Relaxed surfaces of TaTiMg4N6 (C2)

Miller indices refer to the conventional cell with roughly a = 5.3 Å, b = 9.1 Å, c = 5.3 Å, beta = 109.5°. A slab's termination, or an adsorbate's site, needn't be the most stable one. Unless it was free, the lattice is the bulk crystal's, which may come from another functional.

A (131) slab (16 Mg, 24 N, 4 Ta and 4 Ti atoms), relaxed in r2SCAN with the first 12 atoms held:
48
Lattice="6.8544 0 0 2.766 8.2248 0 0 0 23.5529" pbc="T T F"
N 5.15 5.062 11.618
N 3.74 7.931 11.637
Ti 5.819 0.348 11.715
N 3.882 1.077 11.687
Mg 1.702 1.722 11.724
N 6.421 2.344 11.718
Ta 4.468 3.086 11.703
Mg 7.239 4.448 11.677
Mg 3.104 5.828 11.705
Mg 5.84 7.202 11.715
N 2.468 3.725 11.772
N 7.918 6.599 11.781
N 1.935 2.316 8.121
N 1.622 1.403 8.843
Mg 2.432 4.004 9.406
Mg 3.944 0.963 9.546
Mg 6.408 2.471 9.541
N 7.111 4.512 9.508
N 3.159 5.914 9.474
Mg 7.848 6.532 9.546
N 5.748 7.214 9.5
N 5.951 0.351 9.583
N 4.447 3.225 9.624
Ta 3.769 7.72 9.629
Ti 5.297 5.089 9.668
Mg 5.174 5.151 13.736
N 5.835 0.24 13.818
Mg 3.806 1.054 13.819
N 4.427 3.176 13.821
Ti 2.442 3.841 13.799
Ta 7.924 6.515 13.796
Mg 6.505 2.434 13.857
N 7.327 4.517 13.877
N 3.026 5.771 13.946
Mg 3.812 7.847 13.863
N 1.731 1.784 13.986
N 5.886 7.165 13.977
Ta 1.666 1.784 15.906
Ti 5.944 7.445 15.912
Mg 5.868 0.343 16.039
N 3.709 0.978 16.039
Mg 4.485 2.897 15.957
Mg 7.371 4.418 16.025
N 6.602 2.399 16.117
N 2.496 3.657 16.08
Mg 2.931 5.9 16.08
N 7.719 6.52 16.079
N 3.967 7.881 16.153

A (131) slab (16 Mg, 24 N, 4 Ta and 4 Ti atoms), relaxed in r2SCAN with the first 23 atoms held:
48
Lattice="6.8544 0 0 2.766 8.2248 0 0 0 23.5529" pbc="T T F"
N 3.967 7.881 6.15
N 6.602 2.399 6.185
N 2.496 3.657 6.222
Mg 2.931 5.9 6.223
N 7.719 6.52 6.223
Mg 5.868 0.343 6.264
N 3.709 0.978 6.264
Mg 4.485 2.897 6.346
Mg 7.371 4.418 6.278
Ta 1.666 1.784 6.397
Ti 5.944 7.445 6.391
N 1.731 1.784 8.317
N 5.886 7.165 8.326
Mg 6.505 2.434 8.446
N 7.327 4.517 8.426
N 3.026 5.771 8.357
Mg 3.812 7.847 8.439
N 5.835 0.24 8.485
Mg 3.806 1.054 8.484
N 4.427 3.176 8.481
Ti 2.442 3.841 8.504
Ta 7.924 6.515 8.507
Mg 5.174 5.151 8.567
Mg 1.681 1.71 10.471
N 2.444 3.707 10.499
N 7.907 6.594 10.498
Ti 5.874 0.393 10.592
N 3.842 1.084 10.641
N 6.425 2.33 10.588
Mg 7.249 4.416 10.627
Mg 3.094 5.81 10.617
Mg 5.856 7.242 10.613
Ta 4.419 3.032 10.658
N 5.153 5.089 10.703
N 3.753 7.921 10.686
Ti 5.305 5.104 12.616
N 5.951 0.349 12.72
N 4.438 3.207 12.686
Mg 7.855 6.524 12.736
Ta 3.771 7.718 12.697
Mg 3.935 0.945 12.783
Mg 6.419 2.468 12.777
N 7.119 4.497 12.795
N 3.157 5.907 12.841
N 5.75 7.208 12.818
Mg 2.419 3.996 12.946
N 1.616 1.384 13.51
N 1.926 2.301 14.229

A (131) slab with Cl added as an adsorbate (1 Cl, 16 Mg, 24 N, 4 Ta and 4 Ti atoms), relaxed in r2SCAN with the first 25 atoms held:
49
Lattice="6.8544 0 0 2.766 8.2248 0 0 0 23.5529" pbc="T T F"
N 1.935 2.316 6.871
N 1.622 1.403 7.593
Mg 2.432 4.004 8.156
N 3.159 5.914 8.224
N 5.951 0.351 8.333
Mg 3.944 0.963 8.296
Mg 6.408 2.471 8.291
N 7.111 4.512 8.258
Mg 7.848 6.532 8.296
N 5.748 7.214 8.25
N 4.447 3.225 8.374
Ti 5.297 5.089 8.418
Ta 3.769 7.72 8.379
N 3.882 1.077 10.437
Mg 7.239 4.448 10.427
N 5.15 5.062 10.368
N 3.74 7.931 10.387
Ti 5.819 0.348 10.465
Mg 1.702 1.722 10.474
N 6.421 2.344 10.468
Ta 4.468 3.086 10.453
N 2.468 3.725 10.522
Mg 3.104 5.828 10.455
N 7.918 6.599 10.531
Mg 5.84 7.202 10.465
N 5.843 0.26 12.507
Mg 5.184 5.157 12.483
Mg 3.813 1.055 12.578
Mg 6.512 2.441 12.599
N 4.447 3.18 12.557
Ti 2.472 3.85 12.632
N 7.318 4.529 12.62
Ta 7.925 6.504 12.61
Mg 3.818 7.851 12.619
N 1.738 1.774 12.691
N 3.052 5.779 12.681
N 5.89 7.162 12.733
Ta 1.633 1.764 14.614
N 2.462 3.651 14.726
N 7.808 6.564 14.744
Ti 5.936 7.455 14.686
Mg 5.878 0.349 14.757
N 3.724 0.974 14.797
N 6.608 2.365 14.813
Mg 4.491 2.911 14.754
Mg 7.354 4.427 14.793
Mg 2.99 5.917 14.839
N 3.972 7.922 14.844
Cl 5.161 5.127 15.937
